Relaxed structures from a DFT study of Cl at the coincidence interface of Mo(110) with TiN(001)

They can include metastable forms and reference structures, such as a clean host or a free molecule. Learned potentials proposed many of the starting structures, and made any amorphous part.

A periodic cell (ClMo70N40Ti40), relaxed in r2SCAN with the first 32 atoms held:
151
Lattice="8.1857 0 0 1.819 10.29 0 0 0 22.2019" pbc="T T T"
N 4.09 0.006 18.455
N 6.087 2.063 18.514
N 3.911 8.24 18.514
N 8.182 0.006 18.633
Ti 6.169 0.065 18.627
Ti 4.034 2.012 18.583
Ti 6.021 4.099 18.626
Ti 3.978 6.204 18.626
Ti 5.964 8.291 18.583
Ti 3.829 10.238 18.627
N 2.019 2.012 18.674
Ti 8.172 2.114 18.725
N 4.009 4.093 18.707
N 8.087 4.115 18.713
Ti 1.993 4.153 18.685
N 1.911 6.188 18.713
N 5.989 6.21 18.707
Ti 8.005 6.15 18.685
Ti 1.826 8.189 18.725
N 7.979 8.291 18.674
Mo 4.085 3.926 20.912
Mo 5.914 6.377 20.912
Mo 2.296 1.406 21.02
Mo 7.702 8.897 21.02
Mo 7.676 1.219 21.227
Mo 5.025 1.287 21.184
Mo 6.89 3.856 21.203
Mo 3.109 6.447 21.203
Mo 4.973 9.016 21.184
Mo 2.322 9.084 21.227
Mo 1.296 3.853 21.275
Mo 8.702 6.45 21.275
Mo 3.177 2.579 1.106
Mo 5.882 2.556 1.092
Mo 2.305 5.119 1.145
Mo 4.998 5.125 1.088
Mo 7.694 5.13 1.149
Mo 4.12 7.697 1.093
Mo 6.821 7.669 1.1
Mo 5.909 10.271 1.059
Mo 1.367 0.02 1.153
Mo 0.459 2.527 1.163
Mo 9.541 7.72 1.167
Mo 8.627 10.229 1.151
Mo 2.291 1.24 3.336
Mo 4.996 1.243 3.34
Mo 4.105 3.812 3.342
Mo 6.815 3.819 3.347
Mo 3.189 6.388 3.346
Mo 5.907 6.384 3.345
Mo 8.643 6.39 3.35
Mo 5.01 8.954 3.334
Mo 7.711 8.963 3.335
Mo 7.712 1.247 3.355
Mo 1.363 3.815 3.353
Mo 2.286 8.964 3.353
Mo 0.471 2.499 5.545
Mo 9.531 7.652 5.544
Mo 3.182 10.219 5.549
Mo 5.906 10.212 5.54
Mo 3.187 2.513 5.563
Mo 5.897 2.496 5.576
Mo 2.293 5.073 5.554
Mo 5.002 5.087 5.576
Mo 7.719 5.063 5.567
Mo 6.813 7.642 5.576
Mo 4.099 7.651 5.551
Mo 8.63 10.205 5.555
Mo 4.969 1.159 7.737
Mo 7.783 1.161 7.737
Mo 6.897 3.808 7.738
Mo 3.127 6.353 7.741
Mo 8.704 6.375 7.748
Mo 2.302 1.203 7.766
Mo 1.372 3.744 7.772
Mo 4.103 3.873 7.809
Mo 5.935 6.335 7.838
Mo 4.941 8.853 7.812
Mo 7.694 8.873 7.795
Mo 2.271 8.953 7.759
Cl 5.949 2.06 9.728
Mo 3.397 2.391 9.912
Mo 8.512 2.379 9.923
Mo 8.418 10.04 9.968
Mo 3.63 10.109 9.954
Mo 2.054 4.659 10.057
Mo 7.787 6.076 10.126
Mo 4.184 6.371 10.109
Mo 1.694 7.926 10.051
Mo 6.142 8.308 10.088
Mo 5.871 4.381 10.171
Ti 4.074 0.066 12.088
Ti 1.968 2.111 12.148
N 4.024 2.114 12.093
N 8.117 2.12 12.132
Ti 0.009 0.043 12.159
N 2.031 0.046 12.163
N 6.141 0.046 12.153
Ti 3.961 4.184 12.212
Ti 8.093 4.167 12.214
N 1.86 8.255 12.226
Ti 3.903 8.291 12.189
N 5.957 8.304 12.236
Ti 7.997 8.261 12.19
Ti 6.085 2.105 12.284
N 1.933 4.192 12.251
N 6.023 4.162 12.278
Ti 1.893 6.228 12.278
N 3.947 6.248 12.276
Ti 5.986 6.236 12.271
N 8.025 6.214 12.293
N 4.083 0.044 14.247
Ti 2.039 0.037 14.286
Ti 6.134 0.032 14.309
N 8.177 0.038 14.302
N 1.991 2.095 14.321
Ti 4.022 2.094 14.312
N 6.083 2.093 14.304
Ti 8.14 2.095 14.316
Ti 1.852 8.271 14.341
N 3.901 8.275 14.317
Ti 5.952 8.287 14.322
N 7.996 8.269 14.346
Ti 6.03 4.149 14.362
Ti 1.946 4.155 14.372
N 3.986 4.154 14.36
N 8.083 4.153 14.36
N 1.9 6.209 14.386
Ti 3.948 6.218 14.37
N 5.992 6.213 14.386
Ti 8.034 6.208 14.383
Ti 4.086 0.024 16.441
Ti 6.094 2.067 16.428
N 2.036 0.024 16.451
N 6.137 0.02 16.459
Ti 8.18 0.025 16.487
Ti 1.985 2.072 16.499
N 4.035 2.077 16.461
N 8.14 2.075 16.498
N 1.946 4.134 16.533
Ti 3.99 4.129 16.535
N 6.043 4.14 16.508
Ti 8.093 4.121 16.512
Ti 1.895 6.203 16.519
N 3.947 6.194 16.511
Ti 6.002 6.202 16.541
N 8.045 6.198 16.543
N 1.854 8.259 16.505
Ti 3.894 8.266 16.466
N 5.952 8.258 16.463
Ti 8.008 8.266 16.518

A periodic cell (ClMo69N40Ti40), relaxed in r2SCAN with the first 32 atoms held:
150
Lattice="8.1857 0 0 1.819 10.29 0 0 0 22.2019" pbc="T T T"
N 4.09 0.006 18.455
N 6.087 2.063 18.514
N 3.911 8.24 18.514
N 8.182 0.006 18.633
Ti 6.169 0.065 18.627
Ti 4.034 2.012 18.583
Ti 6.021 4.099 18.626
Ti 3.978 6.204 18.626
Ti 5.964 8.291 18.583
Ti 3.829 10.238 18.627
N 2.019 2.012 18.674
Ti 8.172 2.114 18.725
N 4.009 4.093 18.707
N 8.087 4.115 18.713
Ti 1.993 4.153 18.685
N 1.911 6.188 18.713
N 5.989 6.21 18.707
Ti 8.005 6.15 18.685
Ti 1.826 8.189 18.725
N 7.979 8.291 18.674
Mo 4.085 3.926 20.912
Mo 5.914 6.377 20.912
Mo 2.296 1.406 21.02
Mo 7.702 8.897 21.02
Mo 7.676 1.219 21.227
Mo 5.025 1.287 21.184
Mo 6.89 3.856 21.203
Mo 3.109 6.447 21.203
Mo 4.973 9.016 21.184
Mo 2.322 9.084 21.227
Mo 1.296 3.853 21.275
Mo 8.702 6.45 21.275
Mo 3.194 2.584 1.111
Mo 5.898 2.561 1.097
Mo 2.319 5.128 1.148
Mo 5.014 5.136 1.091
Mo 4.136 7.708 1.096
Mo 6.839 7.681 1.109
Mo 5.924 10.278 1.063
Mo 1.382 0.026 1.158
Mo 0.477 2.532 1.166
Mo 7.71 5.138 1.153
Mo 1.372 7.73 1.173
Mo 8.643 10.237 1.159
Mo 2.324 1.252 3.348
Mo 1.39 3.831 3.349
Mo 4.139 3.827 3.342
Mo 6.849 3.835 3.344
Mo 5.933 6.404 3.344
Mo 5.04 8.968 3.349
Mo 5.033 1.256 3.356
Mo 7.747 1.256 3.372
Mo 3.221 6.402 3.355
Mo 8.669 6.407 3.362
Mo 2.313 8.977 3.361
Mo 7.745 8.978 3.356
Mo 3.215 2.551 5.549
Mo 2.331 5.093 5.542
Mo 4.149 7.674 5.549
Mo 0.503 2.522 5.56
Mo 5.949 2.517 5.58
Mo 5.059 5.099 5.579
Mo 7.77 5.094 5.561
Mo 1.394 7.678 5.572
Mo 6.872 7.661 5.601
Mo 3.231 10.24 5.576
Mo 5.975 10.245 5.581
Mo 8.689 10.216 5.608
Mo 4.973 1.308 7.677
Mo 3.21 6.339 7.726
Mo 2.33 1.228 7.786
Mo 7.819 1.192 7.809
Mo 1.435 3.751 7.752
Mo 4.184 3.835 7.815
Mo 6.958 3.833 7.821
Mo 5.976 6.348 7.836
Mo 8.777 6.375 7.761
Mo 2.391 8.945 7.803
Mo 5.045 8.906 7.819
Mo 7.783 8.833 7.91
Cl 6.194 0.406 9.492
Mo 8.457 2.581 9.936
Mo 3.529 2.342 9.991
Mo 1.816 7.791 10.008
Mo 3.732 10.121 9.976
Mo 5.78 4.183 10.1
Mo 2.13 4.563 10.062
Mo 7.755 6.161 10.099
Mo 4.241 6.399 10.103
Mo 5.976 8.191 10.182
Ti 8.122 0.044 12.107
N 3.987 2.095 12.12
Ti 6.051 2.085 12.145
N 8.092 2.107 12.076
N 1.814 8.273 12.137
N 1.992 0.043 12.174
N 6.096 0.037 12.245
Ti 4.064 0.054 12.167
Ti 1.942 2.1 12.159
N 6.007 4.141 12.249
Ti 3.959 4.184 12.215
Ti 8.062 4.165 12.189
Ti 1.873 6.23 12.232
Ti 3.863 8.287 12.205
Ti 7.978 8.284 12.238
N 1.921 4.193 12.255
N 3.938 6.233 12.284
Ti 5.978 6.201 12.266
N 8.011 6.208 12.268
N 5.928 8.287 12.265
Ti 2.006 0.037 14.285
N 4.056 0.037 14.268
Ti 6.116 0.037 14.349
N 8.158 0.034 14.271
N 1.97 2.091 14.313
Ti 4.014 2.086 14.277
N 6.066 2.093 14.264
Ti 8.112 2.089 14.27
Ti 6.018 4.133 14.337
N 8.066 4.141 14.343
Ti 1.831 8.274 14.287
N 3.88 8.268 14.318
Ti 5.932 8.278 14.321
N 7.977 8.259 14.345
N 3.972 4.145 14.357
Ti 1.929 4.15 14.367
N 1.882 6.211 14.369
Ti 3.93 6.206 14.372
N 5.977 6.204 14.382
Ti 8.023 6.194 14.366
N 2.026 0.021 16.45
Ti 4.078 0.022 16.439
Ti 6.091 2.065 16.449
N 6.13 0.02 16.477
Ti 8.169 0.024 16.489
Ti 1.974 2.07 16.504
N 4.028 2.076 16.451
N 8.13 2.072 16.478
N 1.937 4.13 16.529
Ti 3.982 4.126 16.533
N 6.036 4.135 16.494
Ti 8.086 4.116 16.507
Ti 1.885 6.199 16.52
N 3.937 6.191 16.509
Ti 5.994 6.197 16.541
N 8.037 6.193 16.535
N 1.845 8.255 16.489
Ti 3.879 8.261 16.461
N 5.943 8.252 16.468
Ti 8.002 8.261 16.504

A periodic cell (ClMo70N40Ti40), relaxed in r2SCAN with the first 32 atoms held:
151
Lattice="8.1857 0 0 1.819 10.29 0 0 0 22.2019" pbc="T T T"
N 4.09 0.006 18.455
N 6.087 2.063 18.514
N 3.911 8.24 18.514
N 8.182 0.006 18.633
Ti 6.169 0.065 18.627
Ti 4.034 2.012 18.583
Ti 6.021 4.099 18.626
Ti 3.978 6.204 18.626
Ti 5.964 8.291 18.583
Ti 3.829 10.238 18.627
N 2.019 2.012 18.674
Ti 8.172 2.114 18.725
N 4.009 4.093 18.707
N 8.087 4.115 18.713
Ti 1.993 4.153 18.685
N 1.911 6.188 18.713
N 5.989 6.21 18.707
Ti 8.005 6.15 18.685
Ti 1.826 8.189 18.725
N 7.979 8.291 18.674
Mo 4.085 3.926 20.912
Mo 5.914 6.377 20.912
Mo 2.296 1.406 21.02
Mo 7.702 8.897 21.02
Mo 7.676 1.219 21.227
Mo 5.025 1.287 21.184
Mo 6.89 3.856 21.203
Mo 3.109 6.447 21.203
Mo 4.973 9.016 21.184
Mo 2.322 9.084 21.227
Mo 1.296 3.853 21.275
Mo 8.702 6.45 21.275
Mo 1.363 0.041 1.149
Mo 4.084 0.003 1.055
Mo 3.17 2.598 1.102
Mo 5.873 2.575 1.088
Mo 2.297 5.141 1.142
Mo 4.992 5.145 1.086
Mo 7.689 5.152 1.142
Mo 4.112 7.718 1.089
Mo 6.815 7.693 1.1
Mo 8.62 10.251 1.149
Mo 0.45 2.547 1.161
Mo 9.534 7.746 1.162
Mo 2.271 1.281 3.332
Mo 4.978 1.288 3.336
Mo 7.703 1.283 3.349
Mo 1.349 3.855 3.34
Mo 4.084 3.857 3.328
Mo 6.796 3.857 3.339
Mo 3.175 6.426 3.34
Mo 5.89 6.426 3.33
Mo 8.625 6.426 3.34
Mo 4.994 8.993 3.333
Mo 7.7 9.002 3.332
Mo 2.268 9 3.351
Mo 1.35 0.003 5.549
Mo 5.877 2.57 5.534
Mo 8.612 2.566 5.535
Mo 2.263 5.134 5.548
Mo 7.702 5.14 5.543
Mo 4.091 7.694 5.531
Mo 9.531 7.712 5.541
Mo 5.888 10.277 5.526
Mo 3.155 2.579 5.567
Mo 4.979 5.133 5.569
Mo 6.805 7.69 5.56
Mo 8.604 10.275 5.561
Mo 2.273 1.345 7.712
Mo 7.624 1.294 7.724
Mo 6.839 3.874 7.747
Mo 4.986 8.93 7.737
Mo 7.675 8.947 7.742
Mo 2.313 8.955 7.709
Mo 4.933 1.298 7.772
Mo 1.302 3.837 7.76
Mo 4.088 3.882 7.831
Mo 3.12 6.39 7.755
Mo 5.886 6.388 7.826
Mo 8.652 6.437 7.753
Cl 0.109 0.043 9.761
Mo 8.285 2.635 9.929
Mo 1.625 7.659 9.918
Mo 5.874 0.111 10.012
Mo 4.364 10.279 10.024
Mo 3.886 2.14 10.139
Mo 5.762 4.059 10.115
Mo 2.193 4.476 10.072
Mo 7.797 5.814 10.075
Mo 4.255 6.257 10.1
Mo 6.19 8.2 10.107
N 8.16 2.067 12.107
N 1.866 8.249 12.088
N 2.062 0.014 12.155
Ti 4.125 0.011 12.192
N 6.16 0.012 12.182
Ti 1.996 2.106 12.2
Ti 6.114 2.081 12.189
Ti 8.108 4.119 12.207
Ti 1.908 6.193 12.203
Ti 6.021 6.161 12.244
Ti 3.91 8.24 12.189
N 5.985 8.238 12.243
Ti 8.028 8.21 12.182
Ti 0.006 0.011 12.313
N 4.045 2.083 12.26
N 6.045 4.111 12.276
N 1.966 4.154 12.265
Ti 3.993 4.161 12.253
N 3.97 6.21 12.262
N 8.047 6.161 12.269
N 0.007 0.011 14.333
Ti 2.062 0.009 14.309
N 4.098 0.011 14.302
Ti 6.139 0.013 14.316
N 2.008 2.075 14.338
Ti 4.048 2.074 14.327
N 6.105 2.068 14.312
Ti 8.156 2.076 14.314
Ti 1.86 8.236 14.308
N 3.913 8.245 14.304
Ti 5.968 8.239 14.322
N 8.009 8.237 14.335
Ti 1.963 4.136 14.375
N 4.005 4.133 14.382
Ti 6.049 4.117 14.368
N 8.1 4.126 14.364
N 1.913 6.187 14.361
Ti 3.964 6.197 14.36
N 6.008 6.182 14.379
Ti 8.05 6.176 14.381
Ti 0.002 0.008 16.447
Ti 4.093 0.009 16.445
N 2.046 0.01 16.466
N 6.142 0.007 16.467
Ti 1.99 2.059 16.508
N 4.048 2.067 16.47
Ti 6.111 2.059 16.464
N 8.146 2.065 16.495
N 1.954 4.124 16.537
Ti 3.996 4.12 16.545
N 6.052 4.126 16.509
Ti 8.104 4.115 16.519
Ti 1.902 6.193 16.518
N 3.954 6.182 16.505
Ti 6.01 6.188 16.545
N 8.052 6.184 16.538
N 1.86 8.242 16.494
N 5.96 8.24 16.467
Ti 8.017 8.247 16.513
Ti 3.896 8.25 16.457

A periodic cell (ClMo69N40Ti40), relaxed in r2SCAN with the first 32 atoms held:
150
Lattice="8.1857 0 0 1.819 10.29 0 0 0 22.2019" pbc="T T T"
N 4.09 0.006 18.455
N 6.087 2.063 18.514
N 3.911 8.24 18.514
N 8.182 0.006 18.633
Ti 6.169 0.065 18.627
Ti 4.034 2.012 18.583
Ti 6.021 4.099 18.626
Ti 3.978 6.204 18.626
Ti 5.964 8.291 18.583
Ti 3.829 10.238 18.627
N 2.019 2.012 18.674
Ti 8.172 2.114 18.725
N 4.009 4.093 18.707
N 8.087 4.115 18.713
Ti 1.993 4.153 18.685
N 1.911 6.188 18.713
N 5.989 6.21 18.707
Ti 8.005 6.15 18.685
Ti 1.826 8.189 18.725
N 7.979 8.291 18.674
Mo 4.085 3.926 20.912
Mo 5.914 6.377 20.912
Mo 2.296 1.406 21.02
Mo 7.702 8.897 21.02
Mo 7.676 1.219 21.227
Mo 5.025 1.287 21.184
Mo 6.89 3.856 21.203
Mo 3.109 6.447 21.203
Mo 4.973 9.016 21.184
Mo 2.322 9.084 21.227
Mo 1.296 3.853 21.275
Mo 8.702 6.45 21.275
Mo 4.098 0.015 1.061
Mo 3.182 2.619 1.106
Mo 5.882 2.592 1.098
Mo 5.008 5.162 1.092
Mo 4.124 7.733 1.095
Mo 6.828 7.709 1.113
Mo 1.376 0.056 1.158
Mo 0.465 2.568 1.172
Mo 2.311 5.161 1.152
Mo 7.701 5.168 1.153
Mo 9.545 7.759 1.171
Mo 8.637 10.267 1.155
Mo 2.307 1.31 3.341
Mo 5.01 1.322 3.34
Mo 4.108 3.887 3.348
Mo 7.721 1.319 3.352
Mo 1.372 3.885 3.364
Mo 6.82 3.889 3.355
Mo 3.201 6.453 3.354
Mo 5.912 6.462 3.357
Mo 8.649 6.46 3.361
Mo 2.301 9.029 3.361
Mo 5.021 9.028 3.356
Mo 7.722 9.032 3.355
Mo 1.361 0.061 5.539
Mo 0.48 2.608 5.549
Mo 4.107 0.029 5.579
Mo 6.831 0.039 5.567
Mo 3.21 2.614 5.585
Mo 5.92 2.611 5.562
Mo 2.303 5.188 5.559
Mo 5.023 5.173 5.6
Mo 7.732 5.185 5.575
Mo 6.846 7.731 5.603
Mo 1.371 7.757 5.569
Mo 4.132 7.765 5.582
Mo 7.758 1.307 7.748
Mo 4.923 9.121 7.668
Mo 2.326 1.349 7.788
Mo 1.366 3.854 7.755
Mo 6.918 3.924 7.766
Mo 3.156 6.457 7.772
Mo 8.733 6.493 7.798
Mo 7.779 9.033 7.807
Mo 2.288 9.083 7.797
Mo 5.068 1.386 7.862
Mo 4.118 3.927 7.854
Mo 5.933 6.391 7.888
Cl 6.157 8.246 9.489
Mo 6.532 0.267 9.926
Mo 1.601 0.1 9.979
Mo 8.38 2.347 10.015
Mo 8.034 5.596 10.049
Mo 1.794 7.865 9.998
Mo 3.776 2.026 10.055
Mo 5.81 4.071 10.112
Mo 2.211 4.422 10.12
Mo 4.094 6.066 10.186
Ti 6.085 2.036 12.145
Ti 7.968 8.213 12.125
N 3.834 10.264 12.122
Ti 5.892 10.257 12.12
N 7.943 10.269 12.073
Ti 9.981 10.263 12.146
N 4.028 2.026 12.211
Ti 1.993 2.073 12.164
N 8.137 2.069 12.212
Ti 8.09 4.102 12.238
Ti 1.892 6.176 12.242
N 8.025 6.154 12.169
N 1.844 8.209 12.189
Ti 3.917 8.215 12.197
N 1.966 4.119 12.287
Ti 4.002 4.087 12.27
N 6.04 4.081 12.259
N 3.959 6.167 12.284
Ti 6.012 6.17 12.277
N 5.943 8.214 12.256
N 5.902 10.283 14.241
N 1.99 2.046 14.33
Ti 4.035 2.034 14.305
N 6.086 2.04 14.291
Ti 8.136 2.049 14.324
Ti 6.041 4.091 14.35
Ti 8.037 6.172 14.332
Ti 1.845 8.227 14.3
N 3.893 8.228 14.299
N 7.997 8.225 14.295
Ti 3.852 10.279 14.26
Ti 7.949 10.28 14.254
N 9.994 10.281 14.293
Ti 1.952 4.107 14.377
N 3.995 4.106 14.381
N 8.087 4.112 14.367
N 1.9 6.167 14.364
Ti 3.951 6.175 14.353
N 5.994 6.161 14.369
Ti 5.952 8.23 14.363
N 2.034 0 16.447
Ti 5.906 10.287 16.434
N 7.958 10.288 16.442
Ti 1.985 2.048 16.517
Ti 6.098 2.041 16.459
N 4.04 2.054 16.454
N 8.138 2.051 16.492
N 1.946 4.112 16.538
Ti 3.991 4.109 16.537
N 6.046 4.114 16.503
Ti 8.096 4.103 16.515
Ti 1.893 6.184 16.512
N 3.947 6.173 16.506
Ti 6.005 6.179 16.523
N 8.045 6.177 16.524
N 1.853 8.236 16.485
Ti 3.894 8.242 16.458
N 5.953 8.235 16.478
Ti 8.007 8.243 16.509
Ti 9.996 10.288 16.485

A periodic cell (ClMo70N40Ti40), relaxed in r2SCAN with the first 32 atoms held:
151
Lattice="8.1857 0 0 1.819 10.29 0 0 0 22.2019" pbc="T T T"
N 4.09 0.006 18.455
N 6.087 2.063 18.514
N 3.911 8.24 18.514
N 8.182 0.006 18.633
Ti 6.169 0.065 18.627
Ti 4.034 2.012 18.583
Ti 6.021 4.099 18.626
Ti 3.978 6.204 18.626
Ti 5.964 8.291 18.583
Ti 3.829 10.238 18.627
N 2.019 2.012 18.674
Ti 8.172 2.114 18.725
N 4.009 4.093 18.707
N 8.087 4.115 18.713
Ti 1.993 4.153 18.685
N 1.911 6.188 18.713
N 5.989 6.21 18.707
Ti 8.005 6.15 18.685
Ti 1.826 8.189 18.725
N 7.979 8.291 18.674
Mo 4.085 3.926 20.912
Mo 5.914 6.377 20.912
Mo 2.296 1.406 21.02
Mo 7.702 8.897 21.02
Mo 7.676 1.219 21.227
Mo 5.025 1.287 21.184
Mo 6.89 3.856 21.203
Mo 3.109 6.447 21.203
Mo 4.973 9.016 21.184
Mo 2.322 9.084 21.227
Mo 1.296 3.853 21.275
Mo 8.702 6.45 21.275
Mo 4.075 0.022 1.053
Mo 1.354 0.06 1.148
Mo 3.16 2.619 1.103
Mo 5.864 2.598 1.086
Mo 2.288 5.163 1.143
Mo 4.984 5.165 1.085
Mo 7.678 5.174 1.139
Mo 4.103 7.737 1.091
Mo 6.804 7.712 1.101
Mo 8.612 10.272 1.147
Mo 8.626 2.571 1.161
Mo 9.524 7.764 1.161
Mo 2.256 1.326 3.322
Mo 4.957 1.327 3.332
Mo 7.682 1.324 3.337
Mo 1.324 3.896 3.347
Mo 4.069 3.895 3.33
Mo 6.775 3.891 3.332
Mo 3.157 6.463 3.336
Mo 5.87 6.467 3.335
Mo 8.601 6.471 3.347
Mo 2.248 9.04 3.345
Mo 4.968 9.04 3.336
Mo 7.675 9.044 3.329
Mo 1.308 0.072 5.543
Mo 4.036 0.057 5.534
Mo 6.75 0.06 5.533
Mo 5.859 2.629 5.543
Mo 8.601 2.618 5.54
Mo 2.25 5.187 5.527
Mo 7.679 5.202 5.548
Mo 4.05 7.764 5.534
Mo 9.492 7.784 5.527
Mo 3.134 2.627 5.562
Mo 4.963 5.188 5.57
Mo 6.752 7.761 5.571
Mo 1.284 3.899 7.745
Mo 6.841 3.914 7.731
Mo 3.094 6.454 7.726
Mo 8.633 6.453 7.685
Mo 2.224 9.142 7.673
Mo 7.569 9.09 7.73
Mo 7.663 1.337 7.769
Mo 2.246 1.395 7.79
Mo 4.957 1.406 7.795
Mo 4.036 3.942 7.829
Mo 5.829 6.444 7.809
Mo 4.865 9.072 7.756
Cl 8.237 8.033 9.791
Mo 6.308 0.388 9.911
Mo 7.892 5.45 9.932
Mo 8.391 2.36 10.027
Mo 2.518 8.083 10.043
Mo 5.811 8.19 10.038
Mo 3.816 1.964 10.127
Mo 5.772 3.843 10.065
Mo 2.305 4.204 10.106
Mo 4.212 6.074 10.135
Mo 3.776 10.267 10.092
N 8.08 6.146 12.1
Ti 5.959 10.259 12.143
N 8.003 10.253 12.119
Ti 6.129 2.016 12.178
N 8.179 2.049 12.208
Ti 2.02 2.062 12.225
Ti 8.124 4.082 12.198
Ti 1.925 6.141 12.247
Ti 6.066 6.11 12.236
N 1.914 8.199 12.152
Ti 3.986 8.199 12.223
N 6.011 8.199 12.21
Ti 1.849 10.285 12.162
N 3.893 10.273 12.237
N 4.067 2.009 12.258
N 1.994 4.107 12.272
Ti 4.04 4.073 12.264
N 6.072 4.059 12.264
N 4.01 6.137 12.278
Ti 8.033 8.21 12.337
Ti 4.062 2.027 14.338
N 6.119 2.036 14.313
Ti 8.168 2.046 14.33
Ti 1.899 8.214 14.318
N 3.932 8.214 14.333
Ti 5.974 8.217 14.332
N 1.845 10.277 14.308
Ti 3.883 10.276 14.313
N 5.94 10.269 14.284
Ti 7.994 10.278 14.306
N 2.021 2.044 14.357
Ti 1.979 4.108 14.374
N 4.024 4.095 14.386
Ti 6.07 4.088 14.374
N 8.116 4.1 14.358
Ti 8.066 6.146 14.354
N 1.933 6.157 14.358
Ti 3.984 6.152 14.359
N 6.027 6.151 14.365
N 8.032 8.21 14.358
Ti 5.924 10.286 16.449
Ti 1.999 2.046 16.52
Ti 6.115 2.045 16.465
N 8.153 2.05 16.5
N 4.055 2.051 16.471
N 1.962 4.109 16.539
Ti 4.007 4.105 16.545
N 6.061 4.111 16.509
Ti 8.11 4.102 16.517
Ti 1.909 6.179 16.5
N 3.963 6.166 16.508
Ti 6.02 6.173 16.533
N 8.059 6.168 16.532
N 1.871 8.23 16.503
Ti 3.904 8.236 16.466
N 5.965 8.228 16.469
Ti 8.024 8.235 16.465
Ti 1.827 10.283 16.49
N 3.871 10.287 16.468
N 7.972 10.287 16.463

A periodic cell (ClMo70N40Ti40), relaxed in r2SCAN with the first 32 atoms held:
151
Lattice="8.1857 0 0 1.819 10.29 0 0 0 22.2019" pbc="T T T"
N 4.09 0.006 18.455
N 6.087 2.063 18.514
N 3.911 8.24 18.514
N 8.182 0.006 18.633
Ti 6.169 0.065 18.627
Ti 4.034 2.012 18.583
Ti 6.021 4.099 18.626
Ti 3.978 6.204 18.626
Ti 5.964 8.291 18.583
Ti 3.829 10.238 18.627
N 2.019 2.012 18.674
Ti 8.172 2.114 18.725
N 4.009 4.093 18.707
N 8.087 4.115 18.713
Ti 1.993 4.153 18.685
N 1.911 6.188 18.713
N 5.989 6.21 18.707
Ti 8.005 6.15 18.685
Ti 1.826 8.189 18.725
N 7.979 8.291 18.674
Mo 4.085 3.926 20.912
Mo 5.914 6.377 20.912
Mo 2.296 1.406 21.02
Mo 7.702 8.897 21.02
Mo 7.676 1.219 21.227
Mo 5.025 1.287 21.184
Mo 6.89 3.856 21.203
Mo 3.109 6.447 21.203
Mo 4.973 9.016 21.184
Mo 2.322 9.084 21.227
Mo 1.296 3.853 21.275
Mo 8.702 6.45 21.275
Mo 4.091 0.006 1.057
Mo 3.177 2.606 1.107
Mo 5.879 2.58 1.095
Mo 2.304 5.147 1.147
Mo 5 5.15 1.086
Mo 7.696 5.156 1.148
Mo 4.12 7.723 1.095
Mo 6.822 7.695 1.107
Mo 1.37 0.048 1.152
Mo 0.459 2.554 1.168
Mo 9.541 7.748 1.168
Mo 8.628 10.254 1.151
Mo 2.291 1.287 3.34
Mo 4.997 1.298 3.341
Mo 4.098 3.865 3.346
Mo 6.809 3.871 3.346
Mo 3.19 6.429 3.346
Mo 5.901 6.438 3.346
Mo 5.001 9.003 3.34
Mo 7.708 9.015 3.341
Mo 7.715 1.295 3.355
Mo 1.359 3.862 3.357
Mo 8.64 6.439 3.357
Mo 2.284 9.007 3.354
Mo 9.539 7.722 5.549
Mo 1.359 0.01 5.553
Mo 4.09 0.006 5.567
Mo 6.82 0.003 5.553
Mo 0.459 2.581 5.55
Mo 3.186 2.598 5.572
Mo 5.9 2.582 5.555
Mo 7.718 5.148 5.566
Mo 2.279 5.155 5.566
Mo 4.998 5.15 5.594
Mo 4.099 7.72 5.555
Mo 6.811 7.702 5.571
Mo 2.22 1.351 7.731
Mo 7.778 8.955 7.73
Mo 5.024 1.333 7.761
Mo 7.712 1.276 7.771
Mo 1.34 3.84 7.791
Mo 4.107 3.888 7.837
Mo 6.89 3.891 7.773
Mo 3.107 6.412 7.773
Mo 5.89 6.415 7.835
Mo 8.655 6.468 7.792
Mo 2.286 9.03 7.77
Mo 4.969 8.967 7.761
Cl 4.086 0.004 9.594
Mo 1.543 0.007 9.911
Mo 6.632 0.013 9.911
Mo 8.348 2.426 9.997
Mo 1.65 7.876 9.993
Mo 3.739 2.308 10.09
Mo 5.783 4.062 10.107
Mo 2.119 4.527 10.121
Mo 7.889 5.764 10.119
Mo 4.214 6.236 10.106
Mo 6.276 7.988 10.08
N 2.04 0.003 12.105
N 6.142 0.009 12.105
Ti 8.183 0.006 12.147
Ti 4.091 0.005 12.2
Ti 1.975 2.087 12.178
N 4.026 2.069 12.207
Ti 6.098 2.061 12.155
N 8.137 2.078 12.193
Ti 8.096 4.113 12.244
Ti 1.905 6.189 12.243
N 1.864 8.224 12.191
Ti 3.903 8.241 12.152
N 5.976 8.233 12.201
Ti 8.026 8.215 12.18
N 1.954 4.144 12.287
Ti 3.989 4.143 12.255
N 6.035 4.101 12.268
N 3.966 6.2 12.267
Ti 6.012 6.158 12.253
N 8.047 6.156 12.285
N 4.09 0.006 14.245
Ti 2.028 0.004 14.299
Ti 6.153 0.008 14.3
N 8.183 0.005 14.301
N 1.992 2.064 14.33
Ti 4.035 2.063 14.319
N 6.091 2.061 14.291
Ti 8.139 2.066 14.314
Ti 1.862 8.236 14.311
N 3.91 8.242 14.291
Ti 5.964 8.238 14.317
N 8.007 8.238 14.329
Ti 1.957 4.125 14.382
N 3.997 4.124 14.379
Ti 6.041 4.109 14.361
N 8.091 4.121 14.378
N 1.909 6.181 14.378
Ti 3.958 6.192 14.361
N 6.003 6.178 14.378
Ti 8.044 6.176 14.383
Ti 4.089 0.006 16.423
N 2.038 0.007 16.458
N 6.142 0.006 16.458
Ti 8.183 0.007 16.474
Ti 1.99 2.053 16.51
N 4.043 2.062 16.461
Ti 6.098 2.051 16.457
N 8.141 2.059 16.491
N 1.95 4.12 16.542
Ti 3.993 4.115 16.537
N 6.049 4.122 16.508
Ti 8.099 4.11 16.521
Ti 1.899 6.193 16.522
N 3.95 6.181 16.508
Ti 6.006 6.188 16.536
N 8.049 6.183 16.542
N 1.858 8.244 16.49
N 5.957 8.24 16.46
Ti 8.009 8.25 16.508
Ti 3.901 8.251 16.456
